Relaxed surfaces of CuNi3O7 (P-1)

Miller indices refer to the conventional cell with roughly a = 7.4 Å, b = 7.4 Å, c = 5.8 Å, alpha = 100.0°, beta = 111.0°, gamma = 119.2°. A slab's termination, or an adsorbate's site, needn't be the most stable one. Unless it was free, the lattice is the bulk crystal's, which may come from another functional.

A (001) slab (8 Cu, 24 Ni and 56 O atoms), relaxed in r2SCAN with the first 44 atoms held:
88
Lattice="7.3755 0 0 3.6629 6.4249 0 0 0 31.8591" pbc="T T F"
O 1.056 1.175 11.849
O 4.233 4.684 11.849
O 5.82 0.174 11.889
O 3.707 2.007 11.903
O 6.318 2.994 11.873
O 8.96 3.858 11.908
O 6.896 5.601 11.854
Ni 4.245 0.483 12.843
Ni 6.855 1.409 12.792
Ni 2.13 2.338 12.813
Ni 10.009 5.075 12.841
Cu 5.271 5.992 12.842
Ni 4.749 3.221 12.871
Ni 7.399 4.149 12.892
O 2.645 0.875 13.835
O 5.294 1.7 13.776
O 7.936 2.565 13.811
O 3.171 3.552 13.781
O 5.823 4.383 13.834
O 8.434 5.385 13.795
O 3.645 6.382 13.83
Cu 1.082 1.065 15.231
O 6.893 1.255 16.628
O 2.181 2.172 16.633
O 7.379 4.171 16.628
O 4.245 0.429 16.687
O 4.768 3.169 16.668
O 10.03 5.003 16.682
O 5.265 5.989 16.651
Ni 5.294 1.646 17.62
Cu 7.931 2.563 17.621
Ni 3.192 3.479 17.622
Ni 5.803 4.405 17.571
Ni 8.453 5.334 17.591
Ni 2.683 0.72 17.671
Ni 3.696 6.217 17.65
O 5.831 0.123 18.56
O 1.107 0.954 18.613
O 3.718 1.956 18.574
O 6.305 2.953 18.609
O 8.968 3.871 18.614
O 4.241 4.696 18.555
O 6.884 5.561 18.59
Cu 7.405 4.061 20.01
O 7.271 0.244 7.137
O 5.081 1.984 7.11
O 7.913 2.957 7.119
O 5.642 4.933 7.067
O 2.548 1.172 7.155
O 3.04 3.902 7.168
O 8.31 5.715 7.153
Cu 6.215 3.275 7.944
Ni 5.69 0.526 8.079
Ni 0.958 1.46 8.093
Ni 3.577 2.364 8.113
Ni 8.857 4.204 8.115
Ni 4.087 5.151 8.053
Ni 6.727 6.062 8.052
O 4.113 0.838 9.029
O 6.757 1.712 9.008
O 9.9 5.44 9.033
O 5.159 6.315 9.037
O 1.997 2.677 9.054
O 4.636 3.681 9.054
O 7.21 4.572 9.05
Cu 5.749 4.621 10.445
O 2.674 0.735 21.423
O 7.93 2.554 21.425
O 5.866 4.244 21.394
O 8.503 5.16 21.393
O 3.734 6.163 21.449
O 5.325 1.576 21.464
O 3.193 3.409 21.457
Ni 5.863 0.048 22.399
Ni 1.093 0.975 22.359
Ni 3.748 1.906 22.376
Ni 6.368 2.786 22.43
Ni 9.012 3.715 22.441
Ni 4.249 4.635 22.395
Cu 6.889 5.551 22.394
O 4.789 3.12 23.343
O 4.276 0.441 23.417
O 6.92 1.277 23.35
O 2.176 2.154 23.385
O 7.441 3.953 23.397
O 10.027 4.951 23.354
O 5.253 5.922 23.417
Cu 2.706 0.581 24.61

A (-111) slab (12 Cu, 36 Ni and 84 O atoms), relaxed in r2SCAN:
132
Lattice="7.4204 0 0 -1.2196 15.0278 0 0 0 27.4409" pbc="T T F"
O 2.599 14.504 7.43
Cu 2.224 0.29 7.807
O 3.406 1.646 7.834
O 0.009 13.779 7.918
O 0.602 1.066 8.13
O 4.837 13.107 8.429
Ni 5.875 14.66 8.518
O 5.978 6.35 8.654
O 3.191 5.191 8.931
Ni 4.171 6.76 8.921
O 4.856 8.454 8.974
O 2.175 12.324 9.001
Ni 3.22 13.885 9.013
O 2.518 7.533 9.062
O 5.498 0.344 9.172
Cu 4.117 1.585 9.532
O 0.568 4.512 9.477
O -0.46 11.564 9.463
Ni 1.614 6.032 9.575
Cu 3.243 9.203 9.585
Ni 0.599 13.137 9.564
Ni 6.374 7.884 9.691
O 1.727 14.578 9.805
O 5.32 3.787 9.862
O 4.212 10.86 10.024
Ni 6.411 5.301 10.133
Ni 5.382 12.406 10.059
O -0.984 13.892 10.185
O 0.112 6.781 10.44
O 2.795 2.857 10.454
Ni 3.753 4.502 10.562
O 1.777 10.066 10.622
O 4.775 6.012 10.743
Ni 2.721 11.722 10.677
O 3.816 13.198 10.678
O 0.149 2.089 10.987
Ni 1.135 3.683 11.037
O 6.531 9.237 11.074
Ni 0.111 10.88 11.079
O 2.184 5.19 11.232
O 1.104 12.433 11.216
O 4.709 1.392 11.534
Cu 5.877 2.939 11.517
O 7.046 4.472 11.749
Cu 4.859 10.196 11.752
O 6.046 11.726 11.756
O 3.738 8.635 11.86
O 2.172 0.686 12.193
Ni 3.221 2.254 12.19
O 4.245 3.785 12.205
Ni 2.228 9.54 12.412
O 3.228 11.094 12.356
O 1.22 7.979 12.462
Ni 0.591 1.49 12.695
O 1.6 3.04 12.725
O 0.551 10.357 12.846
O 5.72 14.981 12.81
Ni -0.407 8.746 12.903
O 5.927 7.264 13.023
Ni 5.33 0.792 13.279
O 6.466 2.333 13.291
O 3.04 14.272 13.349
O 5.499 9.628 13.484
O 3.275 6.612 13.608
Ni 4.349 8.122 13.56
Cu -0.191 4.121 13.72
Cu -0.801 11.635 13.72
O 3.763 1.631 13.832
Ni 2.689 0.12 13.88
O 0.319 13.642 13.956
O 0.572 5.911 14.15
O 2.778 8.998 14.091
Ni 1.707 7.451 14.161
O 1.111 0.979 14.418
Ni 6.225 14.524 14.537
O 0.099 8.289 14.63
O 5.267 12.913 14.595
O 5.438 5.203 14.715
Ni 6.447 6.753 14.746
O 5.817 0.264 14.979
Ni 3.59 13.731 15.028
O 2.59 12.176 15.085
O 2.793 4.458 15.235
Ni 3.817 5.988 15.25
O 4.866 7.557 15.247
O 2.08 14.635 15.58
O -0.008 3.77 15.691
O -0.228 11.545 15.685
Cu 0.959 13.075 15.688
Cu 1.161 5.303 15.923
O 2.329 6.852 15.905
O 4.854 3.053 16.208
O 4.714 10.838 16.225
Ni 5.903 4.56 16.403
Ni 5.708 12.391 16.361
O -0.713 14.033 16.366
O 6.889 6.153 16.453
O 2.263 2.231 16.698
O 2.003 10.072 16.763
Ni 3.097 11.549 16.764
O 4.042 13.204 16.819
Ni 3.285 3.741 16.878
O 6.926 1.462 17
O 4.242 5.386 16.986
Ni 0.627 2.942 17.307
O -0.618 9.378 17.257
Ni 0.437 10.865 17.382
O 1.606 12.411 17.417
O 1.718 4.456 17.578
O 4.092 8.694 17.636
Ni 0.664 0.359 17.749
Ni 5.424 2.211 17.864
Cu 2.92 6.657 17.908
Ni 5.22 10.133 17.877
Cu 2.575 14.068 17.855
O 6.47 3.731 17.963
O 6.278 11.707 17.977
O 1.54 7.899 18.27
O 4.52 0.71 18.379
Ni 2.599 9.385 18.429
O 3.644 10.947 18.44
Ni 2.867 1.483 18.519
O 3.847 3.052 18.509
O 0.963 14.817 18.467
O 1.06 1.893 18.786
Ni -0.056 8.611 18.923
O 0.982 10.164 19.012
O 6.436 7.177 19.311
O 5.809 9.492 19.523
O 3.631 6.598 19.606
Cu 4.814 7.953 19.635
O 3.22 8.768 20.013

A (001) slab (8 Cu, 24 Ni and 56 O atoms, net moment 1.1 μB), relaxed in r2SCAN with the first 49 atoms held:
88
Lattice="7.3755 0 0 3.6629 6.4249 0 0 0 33.2606" pbc="T T F"
O 1.056 1.175 11.849
O 4.233 4.684 11.849
O 5.82 0.174 11.889
O 3.707 2.007 11.903
O 6.318 2.994 11.873
O 8.96 3.858 11.908
O 6.896 5.601 11.854
Ni 4.245 0.483 12.843
Ni 6.855 1.409 12.792
Ni 2.13 2.338 12.813
Ni 10.009 5.075 12.841
Cu 5.271 5.992 12.842
Ni 4.749 3.221 12.871
Ni 7.399 4.149 12.892
O 2.645 0.875 13.835
O 5.294 1.7 13.776
O 7.936 2.565 13.811
O 3.171 3.552 13.781
O 5.823 4.383 13.834
O 8.434 5.385 13.795
O 3.645 6.382 13.83
Cu 1.082 1.065 15.231
O 6.893 1.255 16.628
O 2.181 2.172 16.633
O 7.379 4.171 16.628
O 4.245 0.429 16.687
O 4.768 3.169 16.668
O 10.03 5.003 16.682
O 5.265 5.989 16.651
Ni 5.294 1.646 17.62
Cu 7.931 2.563 17.621
Ni 3.192 3.479 17.622
Ni 5.803 4.405 17.571
Ni 8.453 5.334 17.591
Ni 2.683 0.72 17.671
Ni 3.696 6.217 17.65
O 5.831 0.123 18.56
O 1.107 0.954 18.613
O 3.718 1.956 18.574
O 6.305 2.953 18.609
O 8.968 3.871 18.614
O 4.241 4.696 18.555
O 6.884 5.561 18.59
Cu 7.405 4.061 20.01
O 2.663 0.742 21.407
O 7.925 2.56 21.43
O 8.504 5.168 21.412
O 3.715 6.165 21.446
O 5.315 1.573 21.461
O 5.877 1.796 7.047
O 6.424 4.517 7.023
O 4.347 6.367 7.032
O 3.306 0.835 7.083
O 3.792 3.616 7.07
O 9.085 5.455 7.052
Cu 6.994 2.986 7.891
Ni 6.464 0.262 7.966
Ni 1.726 1.121 8.008
Ni 4.319 2.086 8.033
Ni 2.248 3.941 8.02
Ni 4.836 4.835 7.975
Ni 7.508 5.73 7.978
O 7.531 1.522 8.833
O 4.878 0.539 8.932
O 2.702 2.385 8.898
O 8.016 4.167 8.866
O 3.347 5.272 8.962
O 5.963 5.897 9.031
O 5.205 3.412 9.079
Cu 6.053 4.482 10.43
O 5.864 4.252 21.427
O 3.197 3.42 21.457
Ni 1.112 0.983 22.335
Ni 5.847 0.045 22.374
Ni 3.738 1.894 22.388
Ni 9.007 3.707 22.438
Ni 4.235 4.633 22.378
Ni 6.358 2.795 22.451
Cu 6.887 5.578 22.47
O 2.154 2.176 23.334
O 4.778 3.124 23.344
O 4.326 0.43 23.355
O 6.945 1.219 23.385
O 7.442 3.946 23.408
O 10.043 4.955 23.358
O 5.164 5.913 23.412
Cu 0.348 0.116 24.865
O 0.156 0.003 26.552

A (001) slab (16 Cu, 48 Ni and 112 O atoms), relaxed in r2SCAN:
176
Lattice="7.3957 0 0 0.0899 12.8147 0 0 0 33.2556" pbc="T T F"
Cu 6.931 10.034 7.251
O 4.167 0.522 8.524
O 6.808 1.436 8.528
O 2.066 2.36 8.516
O 4.734 3.161 8.496
O 7.332 4.18 8.521
O 2.496 5.131 8.492
O 5.32 6.095 8.451
O 0.511 6.946 8.54
O 3.148 7.841 8.527
O 5.835 8.802 8.495
O 1.028 9.595 8.475
O 3.695 10.583 8.531
O 6.277 11.47 8.467
O 1.658 12.477 8.482
Ni 0.999 1.158 9.436
Cu 4.175 4.783 9.358
Ni 6.847 5.713 9.432
Ni 4.735 7.551 9.423
Ni 3.203 12.125 9.442
Ni 5.738 0.231 9.473
Ni 3.644 2.046 9.474
Ni 6.29 2.958 9.481
Ni 1.528 3.88 9.455
Ni 2.079 6.626 9.488
Ni 7.387 8.439 9.523
Ni 2.643 9.363 9.482
Ni 5.263 10.284 9.501
Cu 0.541 11.211 9.485
O 2.54 0.785 10.435
O 5.222 1.742 10.42
O 0.484 2.658 10.401
O 3.078 3.534 10.396
O 5.817 4.548 10.435
O 1.018 5.404 10.404
O 3.732 6.38 10.442
O 6.276 7.191 10.438
O 1.571 8.159 10.436
O 4.219 9.06 10.413
O 4.77 11.816 10.411
O 6.808 9.931 10.458
O 2.187 10.951 10.471
O 7.464 12.808 10.467
Cu 5.196 5.957 11.835
Cu 1.571 12.407 11.863
O 6.705 5.573 13.242
O 4.593 7.432 13.238
O 7.367 8.459 13.242
O 5.662 0.159 13.306
O 0.855 1.027 13.255
O 3.624 2.047 13.253
O 6.217 2.917 13.307
O 1.462 3.819 13.285
O 4.155 4.781 13.268
O 2.007 6.565 13.292
O 2.564 9.329 13.303
O 5.205 10.232 13.285
O 0.506 11.195 13.274
O 3.058 11.986 13.257
Ni 5.167 1.692 14.215
Ni 0.399 2.611 14.241
Ni 3.046 3.535 14.191
Ni 0.949 5.344 14.233
Cu 6.243 7.18 14.229
Ni 1.513 8.099 14.204
Ni 4.141 9.017 14.233
Ni 6.79 9.942 14.188
Ni 4.695 11.751 14.244
Cu 2.502 0.774 14.252
Ni 5.696 4.419 14.287
Ni 3.577 6.262 14.261
Ni 2.045 10.826 14.292
Ni 7.322 12.669 14.274
O 4.154 0.519 15.238
O 6.738 1.39 15.183
O 2.035 2.383 15.233
O 4.586 3.169 15.212
O 7.283 4.136 15.19
O 2.525 5.038 15.169
O 5.119 5.906 15.225
O 0.496 6.925 15.222
O 3.084 7.795 15.171
O 5.776 8.783 15.222
O 0.933 9.571 15.208
O 3.632 10.536 15.193
O 6.271 11.44 15.176
O 1.467 12.31 15.239
Cu 3.545 1.991 16.633
Cu 7.281 8.387 16.622
O 2.497 0.807 18.048
O 5.05 1.595 18.033
O 2.934 3.453 18.033
O 5.707 4.472 18.03
O 6.24 7.209 18.043
O 1.396 7.995 18.022
O 6.673 9.859 18.017
O 2.053 10.883 18.017
O 0.347 2.583 18.084
O 0.906 5.34 18.086
O 3.544 6.242 18.066
O 4.088 8.988 18.073
O 4.645 11.752 18.079
O 7.284 12.657 18.063
Ni 6.685 1.361 19.022
Cu 4.584 3.198 19.026
Ni 7.249 4.116 18.994
Ni 2.481 5.034 19.023
Ni 5.13 5.958 18.969
Ni 3.032 7.767 19.014
Ni 5.659 8.686 19.04
Cu 0.928 9.604 19.004
Ni 3.594 10.524 18.982
Ni 6.221 11.441 19.011
Ni 1.476 12.366 18.963
Ni 4.036 0.436 19.068
Ni 1.918 2.279 19.051
Ni 0.384 6.843 19.064
O 4.609 7.461 19.948
O 5.164 10.219 19.95
O 5.622 0.146 19.97
O 0.866 1.049 19.953
O 3.459 1.919 20.014
O 6.233 2.946 20.017
O 1.424 3.813 19.963
O 4.121 4.805 20.014
O 6.671 5.597 19.987
O 1.969 6.559 19.97
O 7.202 8.331 20.002
O 2.576 9.35 20.001
O 0.463 11.207 19.998
O 3.015 11.998 19.981
Cu 5.631 4.422 21.421
Cu 1.95 10.787 21.393
O 4.019 0.449 22.798
O 6.608 1.32 22.842
O 1.86 2.221 22.82
O 4.551 3.189 22.817
O 7.095 4 22.813
O 5.01 5.832 22.82
O 5.605 8.638 22.835
O 0.891 9.596 22.821
O 3.453 10.387 22.789
O 6.147 11.379 22.845
O 1.334 12.244 22.785
O 2.413 4.976 22.851
O 0.354 6.847 22.86
O 2.948 7.722 22.855
Ni 3.44 1.942 23.732
Ni 5.564 0.096 23.755
Ni 0.789 1.017 23.774
Ni 6.092 2.829 23.833
Ni 1.352 3.754 23.768
Ni 3.98 4.667 23.824
Ni 1.903 6.5 23.8
Ni 4.537 7.422 23.774
Ni 7.183 8.335 23.781
Ni 2.432 9.222 23.82
Ni 5.089 10.149 23.783
Ni 0.318 11.07 23.814
Cu 2.98 11.984 23.771
Cu 6.652 5.597 23.897
O 0.283 2.54 24.728
O 2.92 3.434 24.716
O 3.495 6.2 24.734
O 1.366 8.02 24.739
O 4.019 8.944 24.728
O 6.661 9.858 24.731
O 7.222 12.612 24.725
O 2.403 0.785 24.78
O 4.992 1.578 24.761
O 5.507 4.285 24.804
O 0.935 5.249 24.763
O 6.093 7.219 24.759
O 1.863 10.718 24.774
O 4.64 11.725 24.789
Cu 3.896 0.346 26.005
